Relaxed structures from a DFT study of SiH2I2 adsorbed on bare Rh(111)

They can include metastable forms and reference structures, such as a clean host or a free molecule. Learned potentials proposed many of the starting structures, and made any amorphous part.

A slab (H2I2Rh64Si), relaxed in r2SCAN+rVV10 with the first 32 atoms held:
69
Lattice="10.7142 0 0 -5.3571 9.2788 0 0 0 27" pbc="T T F"
Rh 0 1.546 5
Rh 2.679 1.546 5
Rh 5.357 1.546 5
Rh 8.036 1.546 5
Rh -1.339 3.866 5
Rh 1.339 3.866 5
Rh 4.018 3.866 5
Rh 6.696 3.866 5
Rh -2.679 6.186 5
Rh 0 6.186 5
Rh 2.679 6.186 5
Rh 5.357 6.186 5
Rh -4.018 8.506 5
Rh -1.339 8.506 5
Rh 1.339 8.506 5
Rh 4.018 8.506 5
Rh 1.339 0.773 7.187
Rh 4.018 0.773 7.187
Rh 6.696 0.773 7.187
Rh 9.375 0.773 7.187
Rh 0 3.093 7.187
Rh 2.679 3.093 7.187
Rh 5.357 3.093 7.187
Rh 8.036 3.093 7.187
Rh -1.339 5.413 7.187
Rh 1.339 5.413 7.187
Rh 4.018 5.413 7.187
Rh 6.696 5.413 7.187
Rh -2.679 7.732 7.187
Rh 0 7.732 7.187
Rh 2.679 7.732 7.187
Rh 5.357 7.732 7.187
Rh 2.685 0 9.336
Rh 1.346 2.327 9.348
Rh 9.37 2.324 9.328
Rh 0.006 4.64 9.332
Rh 2.675 4.649 9.343
Rh 5.347 4.643 9.335
Rh 8.032 4.643 9.333
Rh 4.008 6.955 9.344
Rh -0.004 9.271 9.34
Rh 2.679 9.27 9.325
Rh 5.347 9.272 9.332
Rh 4.013 2.327 9.361
Rh 6.681 2.317 9.351
Rh -1.334 6.973 9.358
Rh 1.348 6.951 9.383
Rh 6.69 6.957 9.35
Rh -0.024 1.552 11.48
Rh 2.607 1.575 11.523
Rh 5.386 1.574 11.53
Rh 8.04 1.556 11.483
Rh -1.354 3.831 11.512
Rh 1.303 3.844 11.482
Rh 4.015 3.844 11.509
Rh 6.714 3.851 11.485
Rh -2.721 6.195 11.507
Rh 5.402 6.212 11.516
Rh -4.056 8.511 11.481
Rh -1.375 8.493 11.529
Rh 4.02 8.549 11.482
Rh 1.351 8.587 11.54
Rh -0.063 6.149 11.577
Rh 2.674 6.19 11.683
H -1.373 5.407 12.534
Si 1.18 7.083 13.206
I 3.947 0.82 13.664
I 4.226 5.331 13.706
H 1.175 7.085 14.699

A slab (H2I2Rh64Si), relaxed in r2SCAN+rVV10 with the first 32 atoms held:
69
Lattice="10.7142 0 0 -5.3571 9.2788 0 0 0 27" pbc="T T F"
Rh 0 1.546 5
Rh 2.679 1.546 5
Rh 5.357 1.546 5
Rh 8.036 1.546 5
Rh -1.339 3.866 5
Rh 1.339 3.866 5
Rh 4.018 3.866 5
Rh 6.696 3.866 5
Rh -2.679 6.186 5
Rh 0 6.186 5
Rh 2.679 6.186 5
Rh 5.357 6.186 5
Rh -4.018 8.506 5
Rh -1.339 8.506 5
Rh 1.339 8.506 5
Rh 4.018 8.506 5
Rh 1.339 0.773 7.187
Rh 4.018 0.773 7.187
Rh 6.696 0.773 7.187
Rh 9.375 0.773 7.187
Rh 0 3.093 7.187
Rh 2.679 3.093 7.187
Rh 5.357 3.093 7.187
Rh 8.036 3.093 7.187
Rh -1.339 5.413 7.187
Rh 1.339 5.413 7.187
Rh 4.018 5.413 7.187
Rh 6.696 5.413 7.187
Rh -2.679 7.732 7.187
Rh 0 7.732 7.187
Rh 2.679 7.732 7.187
Rh 5.357 7.732 7.187
Rh -1.336 2.335 9.326
Rh 1.339 2.32 9.323
Rh 4.009 2.335 9.329
Rh 6.69 2.324 9.318
Rh -2.673 4.65 9.341
Rh 5.344 4.651 9.34
Rh -1.348 6.964 9.331
Rh 4.018 6.962 9.338
Rh 6.695 6.952 9.341
Rh -5.354 9.277 9.335
Rh -2.686 9.276 9.333
Rh -0.002 9.267 9.338
Rh 2.676 9.266 9.337
Rh 0.012 4.655 9.361
Rh 2.672 4.657 9.361
Rh 1.338 6.933 9.386
Rh 2.675 1.53 11.492
Rh -0.022 1.565 11.473
Rh 5.372 1.559 11.475
Rh 8.024 1.569 11.474
Rh -1.367 3.835 11.49
Rh 4.068 3.838 11.516
Rh 6.697 3.847 11.478
Rh -2.714 6.156 11.508
Rh 5.375 6.151 11.512
Rh -4.034 8.549 11.472
Rh -1.339 8.568 11.507
Rh 1.331 8.569 11.483
Rh 3.996 8.572 11.515
Rh 1.323 3.817 11.59
Rh -0.059 6.229 11.702
Rh 2.698 6.227 11.699
H 2.656 3.033 12.508
Si 1.298 5.295 13.261
I 4.317 7.145 13.701
I -1.648 7.155 13.713
H 1.324 5.305 14.752

A slab (H2I2Rh64Si), relaxed in r2SCAN+rVV10 with the first 32 atoms held:
69
Lattice="10.7142 0 0 -5.3571 9.2788 0 0 0 27" pbc="T T F"
Rh 0 1.546 5
Rh 2.679 1.546 5
Rh 5.357 1.546 5
Rh 8.036 1.546 5
Rh -1.339 3.866 5
Rh 1.339 3.866 5
Rh 4.018 3.866 5
Rh 6.696 3.866 5
Rh -2.679 6.186 5
Rh 0 6.186 5
Rh 2.679 6.186 5
Rh 5.357 6.186 5
Rh -4.018 8.506 5
Rh -1.339 8.506 5
Rh 1.339 8.506 5
Rh 4.018 8.506 5
Rh 1.339 0.773 7.187
Rh 4.018 0.773 7.187
Rh 6.696 0.773 7.187
Rh 9.375 0.773 7.187
Rh 0 3.093 7.187
Rh 2.679 3.093 7.187
Rh 5.357 3.093 7.187
Rh 8.036 3.093 7.187
Rh -1.339 5.413 7.187
Rh 1.339 5.413 7.187
Rh 4.018 5.413 7.187
Rh 6.696 5.413 7.187
Rh -2.679 7.732 7.187
Rh 0 7.732 7.187
Rh 2.679 7.732 7.187
Rh 5.357 7.732 7.187
Rh 2.676 0.002 9.334
Rh 8.03 0 9.338
Rh 10.706 0 9.346
Rh 1.326 2.314 9.33
Rh 4.018 2.322 9.327
Rh -2.673 4.641 9.339
Rh 2.665 4.648 9.342
Rh 5.352 4.637 9.341
Rh -4.012 6.959 9.343
Rh -1.356 6.959 9.329
Rh 4.027 6.968 9.328
Rh 0.006 9.27 9.341
Rh -1.344 2.331 9.354
Rh 6.701 2.327 9.351
Rh 0.001 4.64 9.357
Rh 1.33 6.959 9.354
Rh 0.01 1.543 11.503
Rh 2.695 1.53 11.516
Rh 5.312 1.557 11.474
Rh 8.031 1.556 11.511
Rh -1.35 3.86 11.547
Rh 4.031 3.858 11.489
Rh 6.653 3.866 11.528
Rh -2.689 6.223 11.536
Rh -0.031 6.221 11.545
Rh 2.719 6.181 11.545
Rh 5.332 6.196 11.474
Rh -4.015 8.505 11.482
Rh -1.357 8.517 11.481
Rh 4.044 8.488 11.537
Rh 1.352 3.841 11.609
Rh 1.301 8.522 11.553
H 1.364 2.321 12.545
Si 1.332 5.465 13.209
I 8.075 0.033 13.677
I 7.969 4.656 13.684
H 1.315 5.506 14.702

A slab (H2I2Rh64Si), relaxed in r2SCAN+rVV10 with the first 32 atoms held:
69
Lattice="10.7142 0 0 -5.3571 9.2788 0 0 0 27" pbc="T T F"
Rh 0 1.546 5
Rh 2.679 1.546 5
Rh 5.357 1.546 5
Rh 8.036 1.546 5
Rh -1.339 3.866 5
Rh 1.339 3.866 5
Rh 4.018 3.866 5
Rh 6.696 3.866 5
Rh -2.679 6.186 5
Rh 0 6.186 5
Rh 2.679 6.186 5
Rh 5.357 6.186 5
Rh -4.018 8.506 5
Rh -1.339 8.506 5
Rh 1.339 8.506 5
Rh 4.018 8.506 5
Rh 1.339 0.773 7.187
Rh 4.018 0.773 7.187
Rh 6.696 0.773 7.187
Rh 9.375 0.773 7.187
Rh 0 3.093 7.187
Rh 2.679 3.093 7.187
Rh 5.357 3.093 7.187
Rh 8.036 3.093 7.187
Rh -1.339 5.413 7.187
Rh 1.339 5.413 7.187
Rh 4.018 5.413 7.187
Rh 6.696 5.413 7.187
Rh -2.679 7.732 7.187
Rh 0 7.732 7.187
Rh 2.679 7.732 7.187
Rh 5.357 7.732 7.187
Rh -1.342 2.323 9.341
Rh 1.333 2.329 9.341
Rh 4.013 2.316 9.336
Rh 6.696 2.314 9.334
Rh 0.004 4.646 9.35
Rh 5.357 4.646 9.327
Rh -4.014 6.962 9.341
Rh -1.333 6.968 9.341
Rh 4.011 6.968 9.325
Rh -2.677 9.276 9.343
Rh 2.677 9.275 9.341
Rh 10.713 -0.001 9.369
Rh -2.665 4.647 9.365
Rh 2.658 4.638 9.351
Rh 1.332 6.964 9.355
Rh -0.007 9.266 9.36
Rh -0.012 1.509 11.514
Rh 2.701 1.569 11.489
Rh 5.33 1.584 11.514
Rh 8.026 1.565 11.512
Rh -1.388 3.885 11.53
Rh 1.381 3.871 11.533
Rh 4.034 3.868 11.485
Rh 6.676 3.878 11.48
Rh -2.695 6.152 11.53
Rh -0.029 6.176 11.55
Rh 2.756 6.151 11.548
Rh 5.338 6.173 11.488
Rh -4.068 8.524 11.521
Rh -1.34 8.538 11.525
Rh 4.025 8.502 11.486
Rh 1.345 8.551 11.59
H 6.679 0.778 12.546
Si 1.388 6.925 13.183
I -0.043 3.044 13.66
I -2.745 7.75 13.665
H 1.362 6.905 14.678

A slab (H2I2Rh64Si), relaxed in r2SCAN+rVV10 with the first 32 atoms held:
69
Lattice="10.7142 0 0 -5.3571 9.2788 0 0 0 27" pbc="T T F"
Rh 0 1.546 5
Rh 2.679 1.546 5
Rh 5.357 1.546 5
Rh 8.036 1.546 5
Rh -1.339 3.866 5
Rh 1.339 3.866 5
Rh 4.018 3.866 5
Rh 6.696 3.866 5
Rh -2.679 6.186 5
Rh 0 6.186 5
Rh 2.679 6.186 5
Rh 5.357 6.186 5
Rh -4.018 8.506 5
Rh -1.339 8.506 5
Rh 1.339 8.506 5
Rh 4.018 8.506 5
Rh 1.339 0.773 7.187
Rh 4.018 0.773 7.187
Rh 6.696 0.773 7.187
Rh 9.375 0.773 7.187
Rh 0 3.093 7.187
Rh 2.679 3.093 7.187
Rh 5.357 3.093 7.187
Rh 8.036 3.093 7.187
Rh -1.339 5.413 7.187
Rh 1.339 5.413 7.187
Rh 4.018 5.413 7.187
Rh 6.696 5.413 7.187
Rh -2.679 7.732 7.187
Rh 0 7.732 7.187
Rh 2.679 7.732 7.187
Rh 5.357 7.732 7.187
Rh 5.351 0.004 9.345
Rh 8.034 0.003 9.341
Rh 1.336 2.313 9.338
Rh 6.69 2.31 9.342
Rh -0.001 4.638 9.338
Rh 2.67 4.631 9.346
Rh 5.356 4.644 9.331
Rh -4.011 6.965 9.338
Rh -1.347 6.963 9.326
Rh 4.019 6.969 9.335
Rh 0.004 0.014 9.363
Rh 2.672 0.001 9.353
Rh -1.338 2.317 9.361
Rh 4.027 2.301 9.354
Rh -2.673 4.643 9.352
Rh 1.332 6.968 9.35
Rh -0.017 1.54 11.524
Rh 5.326 1.588 11.536
Rh 8.044 1.565 11.507
Rh -1.393 3.907 11.524
Rh 1.377 3.902 11.529
Rh 4.015 3.886 11.485
Rh 6.674 3.905 11.483
Rh -2.68 6.177 11.486
Rh -0.006 6.207 11.488
Rh 2.676 6.177 11.478
Rh 5.342 6.157 11.51
Rh -1.305 8.463 11.546
Rh 1.346 8.455 11.532
Rh 4 8.494 11.517
Rh 2.682 1.603 11.551
Rh -4.052 8.479 11.59
H 5.349 7.732 12.545
Si 2.712 0.007 13.185
I 6.739 0.772 13.661
I -0.024 3.178 13.659
H 2.729 0.034 14.68

A slab (H2I2Rh64Si), relaxed in r2SCAN+rVV10 with the first 32 atoms held:
69
Lattice="10.7142 0 0 -5.3571 9.2788 0 0 0 27" pbc="T T F"
Rh 0 1.546 5
Rh 2.679 1.546 5
Rh 5.357 1.546 5
Rh 8.036 1.546 5
Rh -1.339 3.866 5
Rh 1.339 3.866 5
Rh 4.018 3.866 5
Rh 6.696 3.866 5
Rh -2.679 6.186 5
Rh 0 6.186 5
Rh 2.679 6.186 5
Rh 5.357 6.186 5
Rh -4.018 8.506 5
Rh -1.339 8.506 5
Rh 1.339 8.506 5
Rh 4.018 8.506 5
Rh 1.339 0.773 7.187
Rh 4.018 0.773 7.187
Rh 6.696 0.773 7.187
Rh 9.375 0.773 7.187
Rh 0 3.093 7.187
Rh 2.679 3.093 7.187
Rh 5.357 3.093 7.187
Rh 8.036 3.093 7.187
Rh -1.339 5.413 7.187
Rh 1.339 5.413 7.187
Rh 4.018 5.413 7.187
Rh 6.696 5.413 7.187
Rh -2.679 7.732 7.187
Rh 0 7.732 7.187
Rh 2.679 7.732 7.187
Rh 5.357 7.732 7.187
Rh 2.681 0.003 9.337
Rh 10.698 0.003 9.34
Rh -1.34 2.322 9.34
Rh 4.019 2.327 9.33
Rh 6.707 2.315 9.342
Rh -2.67 4.644 9.335
Rh 2.668 4.647 9.341
Rh 5.348 4.64 9.332
Rh -1.333 6.959 9.331
Rh 6.687 6.958 9.331
Rh -0.006 9.268 9.325
Rh 2.686 9.276 9.337
Rh 1.328 2.329 9.355
Rh 0.012 4.637 9.351
Rh 1.339 6.953 9.369
Rh 3.989 6.966 9.379
Rh 2.689 1.523 11.474
Rh 0.042 1.561 11.514
Rh 5.344 1.556 11.475
Rh 7.988 1.588 11.532
Rh 1.317 3.847 11.519
Rh 4.07 3.847 11.517
Rh -1.366 3.866 11.514
Rh 6.689 3.875 11.479
Rh -2.732 6.204 11.511
Rh 5.373 6.189 11.483
Rh -3.997 8.492 11.483
Rh -1.364 8.535 11.492
Rh 4.039 8.483 11.526
Rh 1.315 8.596 11.51
Rh -0.065 6.18 11.588
Rh 2.704 6.181 11.719
H -1.372 5.425 12.539
Si 1.165 7.164 13.207
I 9.403 0.842 13.655
I 2.766 4.298 13.719
H 1.146 7.179 14.7

A slab (H2I2Rh64Si), relaxed in rev-vdW-DF2 with the first 32 atoms held:
69
Lattice="10.7806 0 0 -5.3903 9.3363 0 0 0 27.1674" pbc="T T F"
Rh 0 1.556 5.031
Rh 2.696 1.556 5.031
Rh 5.39 1.556 5.031
Rh 8.086 1.556 5.031
Rh -1.347 3.89 5.031
Rh 1.347 3.89 5.031
Rh 4.043 3.89 5.031
Rh 6.737 3.89 5.031
Rh -2.696 6.224 5.031
Rh 0 6.224 5.031
Rh 2.696 6.224 5.031
Rh 5.39 6.224 5.031
Rh -4.043 8.559 5.031
Rh -1.347 8.559 5.031
Rh 1.347 8.559 5.031
Rh 4.043 8.559 5.031
Rh 1.347 0.778 7.232
Rh 4.043 0.778 7.232
Rh 6.737 0.778 7.232
Rh 9.433 0.778 7.232
Rh 0 3.112 7.232
Rh 2.696 3.112 7.232
Rh 5.39 3.112 7.232
Rh 8.086 3.112 7.232
Rh -1.347 5.447 7.232
Rh 1.347 5.447 7.232
Rh 4.043 5.447 7.232
Rh 6.738 5.447 7.232
Rh -2.696 7.78 7.232
Rh 0 7.78 7.232
Rh 2.696 7.78 7.232
Rh 5.39 7.78 7.232
Rh -0.001 0 9.426
Rh 1.341 2.343 9.403
Rh 4.037 2.331 9.395
Rh 6.736 2.33 9.394
Rh 9.43 2.337 9.402
Rh -2.683 4.676 9.422
Rh 0.003 4.674 9.41
Rh 2.675 4.667 9.41
Rh 5.388 4.674 9.387
Rh -4.041 7.005 9.4
Rh -1.344 7.011 9.403
Rh 1.34 7.007 9.413
Rh 4.035 7.011 9.386
Rh -2.695 9.334 9.404
Rh -0.009 9.324 9.419
Rh 2.693 9.333 9.401
Rh -0.013 1.518 11.584
Rh 2.717 1.577 11.561
Rh 5.364 1.593 11.586
Rh 8.076 1.572 11.584
Rh -1.397 3.907 11.599
Rh 1.389 3.895 11.604
Rh 4.058 3.89 11.558
Rh 6.717 3.9 11.553
Rh -2.713 6.189 11.599
Rh -0.031 6.213 11.617
Rh 2.771 6.189 11.617
Rh 5.371 6.211 11.561
Rh -4.092 8.576 11.591
Rh -1.348 8.591 11.596
Rh 4.05 8.553 11.558
Rh 1.353 8.603 11.657
H 6.717 0.789 12.621
Si 1.392 6.969 13.265
I -0.041 3.067 13.74
I -2.759 7.793 13.746
H 1.372 6.944 14.77

A slab (H2I2Rh64Si), relaxed in vdW-DF2 with the first 32 atoms held:
69
Lattice="11.1738 0 0 -5.5869 9.6768 0 0 0 28.1583" pbc="T T F"
Rh 0 1.612 5.215
Rh 2.794 1.612 5.215
Rh 5.587 1.612 5.215
Rh 8.381 1.612 5.215
Rh -1.396 4.032 5.215
Rh 1.396 4.032 5.215
Rh 4.19 4.032 5.215
Rh 6.983 4.032 5.215
Rh -2.794 6.451 5.215
Rh 0 6.451 5.215
Rh 2.794 6.451 5.215
Rh 5.587 6.451 5.215
Rh -4.19 8.871 5.215
Rh -1.396 8.871 5.215
Rh 1.396 8.871 5.215
Rh 4.19 8.871 5.215
Rh 1.396 0.806 7.495
Rh 4.19 0.806 7.495
Rh 6.983 0.806 7.495
Rh 9.777 0.806 7.495
Rh 0 3.226 7.495
Rh 2.794 3.226 7.495
Rh 5.587 3.226 7.495
Rh 8.381 3.226 7.495
Rh -1.396 5.645 7.495
Rh 1.396 5.645 7.495
Rh 4.19 5.645 7.495
Rh 6.983 5.645 7.495
Rh -2.794 8.064 7.495
Rh 0 8.064 7.495
Rh 2.794 8.064 7.495
Rh 5.587 8.064 7.495
Rh 1.388 2.427 9.738
Rh 4.186 2.416 9.731
Rh 6.983 2.413 9.729
Rh 9.773 2.423 9.742
Rh 0.004 4.844 9.749
Rh 5.585 4.845 9.722
Rh -4.188 7.261 9.74
Rh -1.394 7.268 9.737
Rh 4.18 7.267 9.72
Rh -2.794 9.673 9.741
Rh 2.79 9.672 9.738
Rh 0.004 0.003 9.778
Rh -2.773 4.849 9.777
Rh 2.766 4.837 9.754
Rh 1.387 7.263 9.757
Rh -0.013 9.66 9.764
Rh -0.014 1.568 12.011
Rh 2.82 1.638 11.967
Rh 8.374 1.628 11.999
Rh 5.553 1.655 12.013
Rh 1.445 4.032 12.018
Rh 4.207 4.032 11.979
Rh 6.958 4.043 11.97
Rh -1.452 4.052 12.033
Rh -2.81 6.411 12.03
Rh -0.033 6.438 12.048
Rh 5.563 6.434 11.974
Rh -4.246 8.888 12.019
Rh -1.401 8.907 12.012
Rh 4.199 8.863 11.971
Rh 2.882 6.41 12.069
Rh 1.404 8.919 12.107
H 6.961 0.834 13.015
Si 1.433 7.224 13.699
I -0.056 3.161 14.295
I -2.885 8.085 14.301
H 1.399 7.178 15.194
